Relaxed point defects in Ge4Te3Se (R3m)

Each is one defect in a periodic cell, named by the atoms that it adds and removes. Nearby atoms may have rearranged, and its site needn't be the most stable one. Unless it was free, the lattice is the bulk crystal's, which may come from another functional.

F in place of one Te atom (FGe24Se6Te17, charge +1), loosely relaxed in r2SCAN+rVV10:
48
Lattice="0 -9.5102 -3.5949 0 0 10.7847 -12.3541 -2.3775 -3.5949" pbc="T T T"
Ge -12.299 -11.862 -7.142
Te -10.284 -10.611 -5.705
Ge -12.333 -9.732 -3.633
Ge -4.09 -9.681 -3.617
Ge -8.158 -9.533 -3.461
Ge -10.178 -5.886 -3.507
Ge -6.331 -5.9 -3.48
Te -2.046 -8.14 -2.155
Se -8.254 -4.698 -2.226
Te -6.142 -8.244 -2.077
Te -4.173 -4.682 -2.067
Te -10.311 -8.213 -2.037
Ge -12.156 -7.25 -0.127
Ge -10.227 -10.731 0.044
Ge -8.275 -7.381 -0.009
Ge -2.238 -3.582 0.012
Ge -10.422 -3.548 0.045
Ge -6.353 -10.696 0.087
Ge -4.099 -7.203 0.131
Ge -6.035 -3.553 0.096
Se -8.314 -9.525 1.34
Se -0.008 -9.503 1.293
Se -4.132 -2.349 1.319
Te -10.293 -5.904 1.44
Te -2.025 -5.906 1.431
Te -0.025 -2.303 1.41
Te -4.168 -9.535 1.485
Te -8.276 -2.339 1.487
Te -6.126 -5.845 1.574
Ge -4.215 -5.041 3.443
Ge -6.109 -8.366 3.615
Ge -2.245 -8.339 3.592
Ge -12.316 -4.882 3.605
Ge -1.909 -1.348 3.645
Ge -10.42 -8.238 3.693
Ge -8.176 -4.793 3.711
F -1.755 -2.871 4.68
Se -4.215 -7.165 4.838
Se -12.338 -7.054 4.971
Te -0.044 -7.085 4.972
Te -8.262 -7.103 5.103
Te -10.345 -3.548 5.05
Te -6.142 -3.531 5.078
Te -6.224 -10.628 5.154
Ge -1.933 -5.801 7.21
Ge -8.222 -2.551 7.194
Ge -4.171 -2.315 7.387
Te -2.077 -1.071 8.728

F in place of one Te atom (FGe48Se12Te35, charge -1), relaxed in r2SCAN+rVV10:
96
Lattice="-8.2361 9.5102 -7.1898 4.118 11.8877 7.1898 8.2361 9.5102 -7.1898" pbc="T T T"
Ge 0.014 21.221 -10.789
Ge 1.939 17.85 -10.678
Ge -1.929 17.853 -10.723
Se -0.021 19.042 -9.39
Te -2.163 15.497 -9.267
Te 1.971 22.662 -9.254
Te 2.01 15.476 -9.228
Te 4.083 19.072 -9.186
Ge -0.067 16.399 -7.395
Ge -0.052 9.529 -7.179
Ge -1.923 13.101 -7.243
Ge 1.917 13.108 -7.165
Ge 3.979 16.676 -7.201
Ge 2.218 20.261 -7.246
Ge 4.097 23.61 -7.244
Ge 8.14 9.56 -7.135
Ge 6.208 13.173 -7.064
Ge 6.047 20.26 -7.105
Se -0.033 14.255 -5.904
Se 8.179 14.314 -5.789
Se 4.076 21.443 -5.847
Te -2.121 10.746 -5.681
Te 1.982 17.91 -5.683
Te 6.101 25.037 -5.687
Te -6.248 10.748 -5.596
Te 1.985 10.725 -5.625
Te 6.091 10.769 -5.617
Te -4.168 14.3 -5.606
Te 4.023 14.329 -5.61
Te -2.107 17.826 -5.621
Te 6.102 17.878 -5.621
Te -0.082 21.433 -5.628
Te 1.94 25.008 -5.602
Te 4.045 28.599 -5.583
Ge -4.162 18.813 -3.699
Ge 4.078 18.855 -3.685
Ge 3.896 26.125 -3.692
Ge -1.893 8.405 -3.638
Ge 0.062 11.781 -3.598
Ge -6.057 15.477 -3.643
Ge 2.136 15.547 -3.554
Ge 8.156 18.985 -3.612
Ge -0.069 19.093 -3.644
Ge 6.311 22.656 -3.642
Ge -0.024 4.831 -3.549
Ge 1.942 8.374 -3.52
Ge -4.222 11.945 -3.55
Ge 4.12 11.943 -3.514
Ge -2.174 15.498 -3.513
Ge 6.019 15.548 -3.535
Ge 1.883 22.566 -3.506
Ge -2.096 22.658 -3.142
Se -0.022 9.55 -2.252
Se -4.156 16.651 -2.279
Se 8.241 23.791 -2.297
Se 4.055 16.705 -2.248
Te -2.076 5.977 -2.126
Te 6.109 20.353 -2.136
Se -0.049 23.724 -2.123
Te 2.004 5.999 -1.99
Te 4.051 9.551 -2.013
Te -2.135 13.137 -1.987
Te 2.023 13.15 -2.031
Te 6.139 13.143 -1.998
Te -0.055 16.701 -2.009
Te 8.153 16.681 -2.041
Te -2.163 20.227 -2.04
Te 1.984 20.226 -2.018
Te 10.225 20.231 -2.037
Te 4.03 23.821 -2.044
Ge 0.024 6.951 -0.075
Ge 6.298 17.997 -0.14
Ge 8.231 21.252 -0.064
Ge 4.066 7.112 -0.013
Ge 2.153 10.718 -0.037
Ge 0.001 14.309 -0.019
Ge 0.029 21.24 -0.012
Ge 1.908 3.637 0.102
Ge 6.073 10.649 0.075
Ge -1.967 17.889 0.054
Ge 1.94 17.864 0.09
Ge 10.15 17.875 0.098
Ge 4.533 13.98 0.23
F 6.198 16.436 0.876
Se 4.073 11.743 1.34
Se 8.196 19.077 1.306
Se -0.037 19.038 1.371
Te 1.986 8.367 1.52
Te -0.035 11.96 1.555
Te 2.054 15.487 1.576
Te 4.064 19.057 1.577
Ge 6.605 14.162 1.796
Ge 7.914 15.988 3.154
Ge 0.071 16.444 3.471
Ge 1.922 13.075 3.628
Te 4.011 14.343 5.279

F in place of one Te atom (FGe24Se6Te17, charge +1), loosely relaxed in HSE06:
48
Lattice="0 -9.5102 -3.5949 0 0 10.7847 -12.3541 -2.3775 -3.5949" pbc="T T T"
Te -10.378 -10.565 -5.562
Ge -12.288 -9.778 -3.756
Ge -4.016 -9.725 -3.727
Ge -10.018 -5.951 -3.664
Ge -0.079 -9.426 -3.425
Ge -6.282 -5.9 -3.394
Ge -8.32 -9.486 -3.337
Se -8.216 -4.726 -2.294
Te -2.139 -8.11 -2.127
Te -10.399 -8.184 -2.012
Te -4.18 -4.671 -2.001
Te -6.234 -8.212 -1.937
Ge -10.07 -10.817 -0.111
Ge -8.197 -7.471 -0.142
Ge -12.252 -7.204 -0.055
Ge -5.851 -3.598 -0.064
Ge -10.424 -3.541 0.113
Ge -2.151 -3.531 0.113
Ge -4.244 -7.13 0.21
Se -12.346 -2.376 1.234
Se -8.263 -9.58 1.268
Se -4.067 -2.346 1.273
Te -4.215 -9.515 1.535
Te -8.319 -2.336 1.548
Te -0.042 -2.269 1.464
Te -10.388 -5.867 1.551
Te -6.243 -5.801 1.557
Te -2.131 -5.844 1.555
Ge -4.156 -5.103 3.278
Ge -12.227 -4.962 3.443
Ge -5.933 -8.432 3.462
Ge -1.832 -1.312 3.512
Ge -2.156 -8.292 3.703
Ge -6.318 -1.221 3.736
Ge -10.371 -8.26 3.761
Ge -8.324 -4.767 3.833
F -1.788 -2.808 4.592
Se -4.148 -7.158 4.773
Se -12.298 -7.106 4.859
Te -6.266 -10.616 5.1
Te -0.049 -7.052 5.068
Te -10.45 -3.53 5.068
Te -8.27 -7.102 5.199
Te -6.255 -3.516 5.205
Ge -8.116 -2.633 7.032
Ge -1.811 -5.898 7.068
Ge -4.223 -2.293 7.451
Te -2.142 -1.021 8.849

F in place of one Te atom (FGe24Se6Te17, charge -1), loosely relaxed in HSE06:
48
Lattice="0 -9.5102 -3.5949 0 0 10.7847 -12.3541 -2.3775 -3.5949" pbc="T T T"
Te -10.338 -10.623 -5.686
Ge -4.043 -9.793 -3.853
Ge -12.127 -9.721 -3.847
Ge -9.915 -6.024 -3.821
Ge -6.212 -5.946 -3.471
Ge -8.337 -9.435 -3.426
Se -8.145 -4.762 -2.444
Te -10.362 -8.198 -2.188
Te -12.31 -4.682 -2.163
Te -2.186 -8.257 -2.112
Te -6.281 -8.203 -1.969
Te -4.168 -4.721 -1.944
Ge -9.957 -10.732 -0.125
Ge -8.118 -7.324 -0.135
Ge -5.882 -3.624 -0.047
Ge -6.259 -10.686 0.144
Ge -4.249 -7.03 0.205
Ge -10.259 -3.597 0.181
Ge -2.119 -3.559 0.166
Se -12.193 -2.354 1.136
Se -8.181 -9.486 1.28
Se -4.052 -2.37 1.26
Te -4.122 -9.475 1.47
Te -6.303 -5.837 1.497
Te -10.457 -5.865 1.608
Te -2.182 -5.845 1.637
Te -8.225 -2.291 1.596
Ge -1.635 -1.064 3.22
Ge -5.787 -8.48 3.359
Ge -8.539 -4.745 3.625
Ge -1.987 -8.445 3.725
Ge -10.37 -8.312 3.687
Ge -3.697 -5.103 3.747
F -1.782 -2.654 4.233
Se -3.961 -7.376 4.812
Se -12.314 -7.201 4.904
Te -10.477 -3.42 4.994
Te -8.258 -7.094 5.063
Te -0.071 -6.952 5.067
Te -6.274 -3.533 5.068
Ge -1.638 -4.723 5.241
Ge -0.269 -3.002 6.698
Ge -8.178 -2.688 6.774
Ge -0.065 -9.426 7.176
Ge -4.166 -2.411 7.339
Ge -1.87 -5.991 7.392
Te -6.206 -1.201 8.501
Te -2.117 -1.164 8.835

In in place of one Ge atom (Ge23InSe6Te18, charge -1), relaxed in r2SCAN+rVV10:
48
Lattice="0 -9.5102 -3.5949 0 0 10.7847 -12.3541 -2.3775 -3.5949" pbc="T T T"
Ge -12.33 -11.873 -7.092
Te -10.265 -10.651 -5.741
Ge -12.347 -9.692 -3.593
Ge -4.147 -9.685 -3.611
Ge -8.243 -9.496 -3.514
Ge -10.136 -5.898 -3.538
Ge -6.278 -5.9 -3.542
Se -8.217 -4.722 -2.283
Se -12.335 -11.868 -2.215
Te -2.11 -8.295 -2.166
Te -10.334 -8.258 -2.15
Te -6.171 -8.252 -2.138
Te -4.15 -4.733 -2.14
Te -12.263 -4.64 -2.016
In -2.063 -3.52 -0.112
Ge -10.139 -10.694 0.02
Ge -8.22 -7.308 -0.033
Ge -6.273 -10.691 0.054
Ge -4.136 -7.162 0.062
Ge -10.42 -3.541 0.077
Ge -6.024 -3.47 0.075
Se -8.229 -9.486 1.332
Te -10.315 -5.934 1.416
Te -6.217 -5.884 1.42
Se -4.218 -2.275 1.398
Te -4.155 -9.49 1.49
Te -2.058 -6.012 1.46
Te -8.249 -2.307 1.509
Ge -12.351 -4.94 3.498
Ge -4.1 -4.94 3.522
Ge -6.006 -8.313 3.617
Ge -8.246 -4.79 3.636
Ge -0.03 -4.815 3.641
Ge -1.889 -1.168 3.645
Ge -10.408 -8.295 3.65
Ge -2.176 -8.291 3.661
Se -4.11 -7.103 4.926
Te -6.23 -10.666 5.006
Te -6.189 -3.559 5.013
Te -10.338 -3.539 4.987
Te -2.099 -3.532 4.997
Te -8.266 -7.116 5.063
Te -0.021 -7.132 5.071
Ge -8.213 -2.552 7.117
Ge -1.949 -5.981 7.195
Ge -4.154 -2.38 7.208
Se -0.025 -4.746 8.48
Te -2.08 -1.177 8.579

In in place of one Ge atom (Ge23InSe6Te18, charge +1), relaxed in r2SCAN+rVV10:
48
Lattice="0 -9.5102 -3.5949 0 0 10.7847 -12.3541 -2.3775 -3.5949" pbc="T T T"
Te -10.243 -10.698 -5.792
Ge -12.34 -9.733 -3.674
Ge -4.168 -9.589 -3.586
Ge -8.265 -9.504 -3.587
Ge -10.048 -5.871 -3.542
Ge -6.273 -5.873 -3.489
Te -10.322 -8.295 -2.204
Te -6.21 -8.271 -2.171
Te -2.044 -8.274 -2.21
Te -12.26 -4.748 -2.178
Se -8.148 -4.687 -2.228
Te -4.049 -4.662 -2.073
Ge -8.238 -7.334 0.015
Ge -4.137 -7.19 -0.022
Ge -6.302 -10.684 0.064
Ge -10.159 -10.634 0.113
Ge -12.301 -7.114 0.056
Ge -10.419 -3.501 0.073
Ge -6.159 -3.455 0.088
In -2.312 -3.456 0.143
Se -0.016 -9.507 1.322
Se -8.251 -9.482 1.41
Te -4.134 -9.497 1.408
Te -2.023 -6.053 1.4
Te -10.239 -5.89 1.426
Te -6.208 -5.888 1.384
Te -8.307 -2.302 1.497
Se -4.314 -2.194 1.454
Ge -12.339 -4.958 3.489
Ge -4.136 -4.966 3.516
Ge -10.364 -8.321 3.623
Ge -6.077 -8.327 3.572
Ge -2.164 -8.276 3.647
Ge -8.226 -4.813 3.631
Ge -1.939 -1.155 3.606
Se -12.342 -7.153 4.843
Se -4.128 -7.158 4.847
Te -6.142 -10.684 4.948
Te -10.341 -3.558 4.968
Te -6.141 -3.556 4.978
Te -2.076 -3.546 4.957
Te -8.213 -7.122 5.057
Te -0.032 -7.085 5.07
Ge -8.172 -2.527 7.114
Ge -1.905 -5.926 7.189
Ge -12.273 -2.404 7.194
Ge -4.093 -2.434 7.164
Te -2.029 -1.252 8.598

In in place of one Ge atom (Ge23InSe6Te18, atomic moments summing to 0.6 μB), relaxed in r2SCAN+rVV10:
48
Lattice="0 -9.5102 -3.5949 0 0 10.7847 -12.3541 -2.3775 -3.5949" pbc="T T T"
Te -10.229 -10.678 -5.784
Ge -12.342 -9.713 -3.655
Ge -4.172 -9.609 -3.561
Ge -8.24 -9.504 -3.562
Ge -12.26 -2.404 -3.561
Ge -10.088 -5.869 -3.534
Ge -6.261 -5.873 -3.525
Te -10.311 -8.279 -2.2
Te -6.187 -8.251 -2.155
Te -2.045 -8.283 -2.198
Se -8.163 -4.697 -2.249
Te -12.243 -4.709 -2.105
Te -4.095 -4.709 -2.115
Ge -6.273 -10.706 0.03
Ge -8.233 -7.327 -0.007
Ge -12.321 -7.162 0.042
Ge -4.104 -7.175 -0.01
Ge -10.451 -3.529 0.05
Ge -10.159 -10.645 0.088
Ge -6.149 -3.45 0.115
In -2.253 -3.444 0.06
Se -0.022 -9.512 1.323
Se -8.245 -9.487 1.367
Te -4.151 -9.488 1.431
Te -2.014 -6.039 1.395
Te -10.269 -5.911 1.407
Te -6.194 -5.896 1.38
Te -8.307 -2.311 1.503
Se -4.304 -2.209 1.477
Ge -4.123 -4.955 3.529
Ge -12.332 -4.937 3.495
Ge -10.393 -8.305 3.62
Ge -6.079 -8.319 3.594
Ge -2.191 -8.285 3.632
Ge -8.212 -4.815 3.616
Ge -1.956 -1.16 3.625
Se -12.351 -7.137 4.86
Se -4.133 -7.144 4.874
Te -6.149 -10.68 4.959
Te -8.246 -7.126 5.046
Te -10.314 -3.553 4.966
Te -6.147 -3.561 4.976
Te -2.079 -3.548 4.968
Te -0.041 -7.11 5.063
Ge -8.168 -2.524 7.126
Ge -1.922 -5.929 7.199
Ge -4.081 -2.425 7.165
Te -2.022 -1.22 8.569

In in place of one Ge atom (Ge23InSe6Te18, charge +1), relaxed in HSE06:
48
Lattice="0 -9.5102 -3.5949 0 0 10.7847 -12.3541 -2.3775 -3.5949" pbc="T T T"
Te -10.345 -10.646 -5.682
Ge -12.249 -9.793 -3.809
Ge -4.122 -9.715 -3.727
Ge -9.911 -5.977 -3.72
Ge -8.387 -9.471 -3.481
Ge -0.093 -9.444 -3.462
Ge -6.221 -5.906 -3.437
Se -8.123 -4.72 -2.331
Te -10.408 -8.235 -2.196
Te -2.167 -8.206 -2.204
Te -6.285 -8.252 -2.078
Te -12.295 -4.699 -2.113
Te -4.071 -4.64 -1.967
Ge -9.99 -10.738 -0.104
Ge -8.163 -7.394 -0.136
Ge -5.995 -3.589 -0.11
Ge -6.285 -10.674 0.126
Ge -4.292 -7.123 0.099
Ge -10.351 -3.513 0.148
In -2.237 -3.482 0.242
Se -12.325 -2.394 1.24
Se -8.217 -9.501 1.301
Se -4.318 -2.261 1.35
Te -6.3 -5.85 1.433
Te -4.147 -9.476 1.467
Te -2.096 -6.04 1.495
Te -10.324 -5.862 1.544
Te -8.294 -2.304 1.548
Ge -5.876 -8.401 3.36
Ge -12.243 -4.992 3.399
Ge -4.038 -5.028 3.374
Ge -1.724 -1.239 3.419
Ge -10.339 -8.287 3.738
Ge -2.132 -8.268 3.73
Ge -0.078 -4.679 3.74
Ge -8.356 -4.749 3.76
Se -12.3 -7.125 4.824
Se -4.112 -7.135 4.781
Te -6.245 -10.595 4.968
Te -10.413 -3.487 5.009
Te -2.167 -3.491 4.96
Te -8.223 -7.102 5.143
Te -0.041 -7.065 5.128
Te -6.215 -3.514 5.104
Ge -1.735 -5.974 7.018
Ge -8.086 -2.625 6.971
Ge -4.222 -2.366 7.317
Te -2.111 -1.2 8.744

In in place of one Ge atom (Ge23InSe6Te18, atomic moments summing to 0.6 μB), relaxed in HSE06:
48
Lattice="0 -9.5102 -3.5949 0 0 10.7847 -12.3541 -2.3775 -3.5949" pbc="T T T"
Te -10.335 -10.617 -5.649
Ge -12.226 -9.766 -3.774
Ge -9.954 -5.987 -3.753
Ge -4.081 -9.717 -3.732
Ge -8.364 -9.458 -3.448
Ge -0.079 -9.445 -3.417
Ge -6.233 -5.889 -3.449
Se -8.175 -4.732 -2.366
Te -10.396 -8.216 -2.182
Te -2.163 -8.222 -2.176
Te -6.268 -8.228 -2.051
Te -12.259 -4.662 -2.036
Te -4.142 -4.681 -2.013
Ge -9.994 -10.751 -0.137
Ge -8.135 -7.382 -0.147
Ge -5.938 -3.579 -0.12
Ge -6.27 -10.681 0.11
Ge -4.267 -7.113 0.132
In -2.121 -3.508 0.109
Ge -10.372 -3.523 0.152
Se -8.208 -9.509 1.266
Se -12.31 -2.369 1.262
Se -4.245 -2.279 1.313
Te -6.294 -5.841 1.433
Te -4.158 -9.48 1.497
Te -2.109 -6.024 1.519
Te -10.363 -5.876 1.539
Te -8.286 -2.304 1.554
Ge -5.875 -8.403 3.378
Ge -12.249 -4.996 3.392
Ge -4.006 -5.031 3.354
Ge -1.711 -1.249 3.418
Ge -10.363 -8.281 3.734
Ge -2.156 -8.292 3.734
Ge -8.36 -4.734 3.749
Ge -0.108 -4.719 3.745
Se -12.328 -7.13 4.823
Se -4.115 -7.138 4.796
Te -6.272 -10.608 4.979
Te -10.422 -3.482 4.996
Te -2.17 -3.486 4.962
Te -8.261 -7.096 5.128
Te -0.063 -7.089 5.137
Te -6.238 -3.518 5.104
Ge -1.764 -6.008 7.024
Ge -8.092 -2.619 6.963
Ge -4.231 -2.354 7.334
Te -2.136 -1.156 8.739

In in place of one Ge atom (Ge23InSe6Te18, charge -1), relaxed in HSE06:
48
Lattice="0 -9.5102 -3.5949 0 0 10.7847 -12.3541 -2.3775 -3.5949" pbc="T T T"
Te -10.354 -10.594 -5.585
Ge -4.054 -9.734 -3.755
Ge -10.002 -6 -3.773
Ge -12.226 -9.742 -3.724
Ge -8.353 -9.446 -3.393
Ge -0.086 -9.445 -3.362
Ge -6.268 -5.887 -3.441
Se -8.229 -4.753 -2.37
Se -12.295 -11.847 -2.277
Te -10.4 -8.203 -2.142
Te -2.175 -8.237 -2.147
Te -4.178 -4.702 -2.052
Te -6.248 -8.213 -2.013
Te -12.24 -4.632 -1.948
Ge -9.989 -10.767 -0.164
Ge -8.101 -7.372 -0.151
Ge -5.863 -3.572 -0.135
In -1.998 -3.559 -0.069
Ge -6.267 -10.689 0.114
Ge -4.262 -7.095 0.204
Ge -10.408 -3.528 0.168
Se -8.186 -9.511 1.251
Se -4.172 -2.299 1.272
Te -6.303 -5.822 1.445
Te -4.179 -9.481 1.55
Te -10.397 -5.884 1.539
Te -2.147 -5.981 1.589
Te -8.267 -2.303 1.568
Ge -5.856 -8.403 3.433
Ge -12.263 -5.013 3.372
Ge -3.98 -5.015 3.364
Ge -1.698 -1.261 3.439
Ge -10.376 -8.303 3.723
Ge -2.182 -8.292 3.742
Ge -0.155 -4.767 3.768
Ge -8.382 -4.728 3.763
Se -12.331 -7.162 4.783
Se -4.094 -7.126 4.851
Te -6.33 -10.623 5.019
Te -10.444 -3.484 4.992
Te -2.174 -3.472 5
Te -8.3 -7.09 5.148
Te -0.065 -7.128 5.145
Te -6.277 -3.509 5.135
Ge -1.795 -6.06 7.003
Ge -8.118 -2.625 6.977
Ge -4.269 -2.32 7.348
Te -2.19 -1.098 8.74

Cl in place of one Te atom (ClGe24Se6Te17, charge +1), loosely relaxed in r2SCAN+rVV10:
48
Lattice="0 -9.5102 -3.5949 0 0 10.7847 -12.3541 -2.3775 -3.5949" pbc="T T T"
Ge -12.335 -11.878 -7.147
Te -10.279 -10.65 -5.753
Ge -12.312 -9.713 -3.659
Ge -4.107 -9.693 -3.612
Ge -10.133 -5.916 -3.558
Ge -8.211 -9.536 -3.488
Ge -6.287 -5.916 -3.483
Se -8.234 -4.73 -2.251
Te -10.312 -8.26 -2.117
Te -6.167 -8.281 -2.107
Te -2.079 -8.227 -2.124
Te -4.162 -4.693 -2.066
Ge -12.279 -7.195 -0.095
Ge -10.187 -10.684 0.04
Ge -8.278 -7.374 -0.021
Ge -10.39 -3.553 0.049
Ge -6.321 -10.7 0.078
Ge -4.134 -7.184 0.082
Ge -2.198 -3.553 0.053
Ge -6.029 -3.543 0.071
Se -0.013 -9.51 1.263
Se -8.292 -9.517 1.358
Te -4.128 -9.544 1.432
Te -10.328 -5.922 1.427
Te -2.045 -5.917 1.416
Se -4.139 -2.343 1.353
Te -0.015 -2.325 1.423
Te -6.208 -5.895 1.502
Te -8.275 -2.357 1.493
Ge -4.219 -5.069 3.368
Ge -1.883 -1.12 3.471
Ge -6.064 -8.346 3.611
Ge -2.183 -8.312 3.635
Ge -12.321 -4.875 3.606
Ge -10.416 -8.251 3.708
Ge -8.21 -4.779 3.695
Cl -1.955 -3.478 4.601
Se -4.164 -7.142 4.845
Te -0.055 -7.071 5.041
Te -6.128 -3.559 5.03
Te -6.207 -10.657 5.094
Te -8.24 -7.112 5.091
Te -10.358 -3.535 5.053
Ge -1.927 -5.842 7.247
Ge -8.195 -2.572 7.157
Ge -4.159 -2.326 7.339
Se -0.003 -4.691 8.574
Te -2.077 -1.098 8.714

Cl in place of one Te atom (ClGe24Se6Te17, charge -1), relaxed in r2SCAN+rVV10:
48
Lattice="0 -9.5102 -3.5949 0 0 10.7847 -12.3541 -2.3775 -3.5949" pbc="T T T"
Te -10.374 -10.644 -5.55
Ge -3.983 -9.717 -3.763
Ge -12.279 -9.744 -3.703
Ge -10.001 -5.99 -3.653
Ge -8.421 -9.478 -3.408
Ge -0.112 -9.484 -3.449
Ge -6.221 -5.886 -3.398
Se -8.206 -4.739 -2.263
Te -6.243 -8.266 -2.072
Te -10.455 -8.206 -2.075
Te -2.157 -8.188 -2.085
Te -4.084 -4.678 -2.073
Ge -8.147 -7.476 -0.226
Ge -5.844 -3.598 -0.184
Ge -9.948 -10.84 -0.09
Ge -10.429 -3.556 0.13
Ge -2.105 -3.569 0.144
Ge -4.233 -7.065 0.19
Se -8.124 -9.588 1.241
Se -4.029 -2.351 1.217
Se -0.027 -9.51 1.266
Te -6.394 -5.87 1.37
Te -12.284 -9.546 1.498
Te -10.287 -5.901 1.528
Te -8.259 -2.372 1.507
Te -0.009 -2.339 1.526
Te -4.136 -9.437 1.562
Te -2.203 -5.819 1.644
Ge -1.908 -0.878 3.269
Ge -4.278 -4.983 3.351
Ge -5.872 -8.339 3.562
Ge -10.171 -8.388 3.745
Ge -2.142 -8.258 3.727
Ge -6.165 -1.236 3.738
Ge -8.408 -4.722 3.807
Ge -0.358 -4.582 4.345
Cl -2.931 -3.306 4.538
Se -12.062 -7.201 4.879
Se -4.081 -7.063 4.894
Te -6.317 -10.602 5.101
Te -10.453 -3.497 5.094
Te -8.179 -7.093 5.185
Te -6.329 -3.508 5.224
Ge -1.465 -5.553 6.768
Ge -0.09 -3.013 6.751
Ge -8.265 -2.632 7.024
Ge -4.279 -2.276 7.395
Te -2.13 -1.058 8.73

Cl in place of one Te atom (ClGe24Se6Te17, atomic moments summing to 0.6 μB), relaxed in r2SCAN+rVV10:
48
Lattice="0 -9.5102 -3.5949 0 0 10.7847 -12.3541 -2.3775 -3.5949" pbc="T T T"
Ge -12.346 -11.883 -7.148
Te -10.232 -10.661 -5.725
Ge -4.116 -9.698 -3.598
Ge -8.248 -9.582 -3.507
Ge -10.093 -5.916 -3.533
Ge -6.239 -5.894 -3.443
Te -10.339 -8.295 -2.151
Te -12.309 -4.692 -2.162
Se -8.169 -4.716 -2.232
Te -6.209 -8.264 -2.105
Te -2.085 -8.209 -2.127
Te -4.084 -4.635 -2.017
Ge -0.003 -7.377 -0.113
Ge -8.376 -7.376 -0.032
Ge -4.227 -7.231 0.03
Ge -10.194 -10.716 0.108
Ge -6.34 -10.694 0.06
Ge -10.444 -3.599 0.071
Ge -2.179 -3.572 0.081
Ge -6.044 -3.55 0.057
Te -4.152 -9.56 1.395
Se -8.309 -9.503 1.377
Te -10.506 -5.959 1.444
Te -2.096 -5.976 1.375
Te -6.293 -5.923 1.445
Se -4.131 -2.357 1.356
Te -8.29 -2.377 1.513
Ge -4.179 -5.05 3.277
Ge -1.938 -0.966 3.296
Ge -0.01 -4.894 3.416
Ge -5.966 -8.312 3.629
Ge -2.094 -8.306 3.664
Ge -8.222 -4.734 3.717
Ge -10.241 -8.243 3.808
Cl -2.138 -3.654 4.376
Se -4.062 -7.089 4.828
Se -0.046 -0.024 4.829
Te -6.12 -3.551 5.009
Te -6.188 -10.632 5.087
Te -8.101 -7.071 5.141
Te -0.075 -7.04 5.089
Te -10.364 -3.542 5.099
Se -12.117 -7.11 5.241
Ge -8.238 -2.6 7.093
Ge -1.705 -5.284 7.236
Ge -0.28 -2.859 7.195
Ge -4.097 -2.303 7.383
Te -2.056 -1.075 8.792

Cl in place of one Te atom (ClGe24Se6Te17, charge +1), relaxed in HSE06:
48
Lattice="0 -9.5102 -3.5949 0 0 10.7847 -12.3541 -2.3775 -3.5949" pbc="T T T"
Te -10.361 -10.592 -5.621
Ge -12.227 -9.762 -3.789
Ge -4.032 -9.748 -3.731
Ge -9.957 -6.004 -3.743
Ge -8.342 -9.476 -3.359
Ge -0.103 -9.435 -3.426
Ge -6.256 -5.917 -3.405
Se -8.191 -4.75 -2.325
Te -10.398 -8.208 -2.106
Te -2.16 -8.182 -2.101
Te -6.247 -8.228 -1.955
Te -4.172 -4.689 -1.995
Ge -8.18 -7.446 -0.159
Ge -10.034 -10.79 -0.139
Ge -5.866 -3.617 -0.111
Ge -10.385 -3.556 0.112
Ge -2.183 -3.544 0.111
Ge -6.305 -10.71 0.153
Ge -4.277 -7.144 0.202
Se -12.328 -2.388 1.189
Se -8.25 -9.552 1.27
Se -4.083 -2.369 1.284
Te -4.183 -9.534 1.53
Te -2.135 -5.881 1.512
Te -6.301 -5.839 1.493
Te -0.036 -2.302 1.452
Te -10.427 -5.869 1.569
Te -8.323 -2.344 1.569
Ge -4.142 -5.12 3.23
Ge -1.746 -1.178 3.308
Ge -5.901 -8.444 3.405
Ge -12.218 -4.941 3.465
Ge -0.036 -4.747 3.599
Ge -2.158 -8.295 3.719
Ge -10.382 -8.249 3.758
Ge -8.333 -4.728 3.823
Cl -1.98 -3.414 4.609
Se -4.141 -7.161 4.759
Se -12.3 -7.096 4.888
Te -6.28 -10.62 5.06
Te -0.119 -7.01 5.141
Te -10.423 -3.498 5.062
Te -8.25 -7.101 5.171
Te -6.228 -3.519 5.182
Ge -8.095 -2.644 7.011
Ge -1.79 -5.931 7.095
Ge -4.228 -2.315 7.435
Te -2.151 -1.044 8.83

Cl in place of one Te atom (ClGe24Se6Te17, atomic moments summing to 0.6 μB), relaxed in HSE06:
48
Lattice="0 -9.5102 -3.5949 0 0 10.7847 -12.3541 -2.3775 -3.5949" pbc="T T T"
Te -10.272 -10.64 -5.617
Ge -12.225 -9.772 -3.839
Ge -4.019 -9.753 -3.668
Ge -9.887 -5.991 -3.719
Ge -8.402 -9.555 -3.386
Ge -0.115 -9.429 -3.447
Ge -6.235 -5.902 -3.385
Se -8.139 -4.708 -2.294
Te -10.395 -8.217 -2.128
Te -2.151 -8.165 -2.072
Te -6.308 -8.233 -1.979
Te -4.141 -4.657 -1.965
Ge -8.225 -7.456 -0.155
Ge -10.047 -10.823 -0.069
Ge -5.867 -3.626 -0.108
Ge -6.31 -10.721 0.137
Ge -4.333 -7.178 0.132
Ge -10.455 -3.601 0.13
Ge -2.146 -3.561 0.108
Se -8.248 -9.563 1.285
Se -4.057 -2.396 1.295
Te -2.157 -5.949 1.443
Te -0.01 -2.299 1.43
Te -4.182 -9.539 1.5
Te -6.353 -5.869 1.454
Te -10.65 -5.895 1.577
Te -8.377 -2.389 1.592
Ge -1.826 -0.998 3.13
Ge -4.116 -5.089 3.165
Ge -5.859 -8.428 3.42
Ge -0.123 -4.798 3.511
Ge -10.216 -8.265 3.841
Ge -2.072 -8.246 3.774
Ge -8.349 -4.704 3.843
Cl -2.188 -3.613 4.396
Se -4.093 -7.118 4.719
Se -0.029 -0.011 4.729
Te -6.23 -10.612 5.07
Te -10.42 -3.486 5.137
Se -12.039 -7.164 5.171
Te -8.127 -7.076 5.213
Te -0.144 -6.911 5.21
Te -6.207 -3.527 5.152
Ge -8.143 -2.654 6.952
Ge -1.548 -5.37 7.099
Ge -0.206 -2.953 7.071
Ge -4.177 -2.278 7.457
Te -2.118 -0.991 8.909
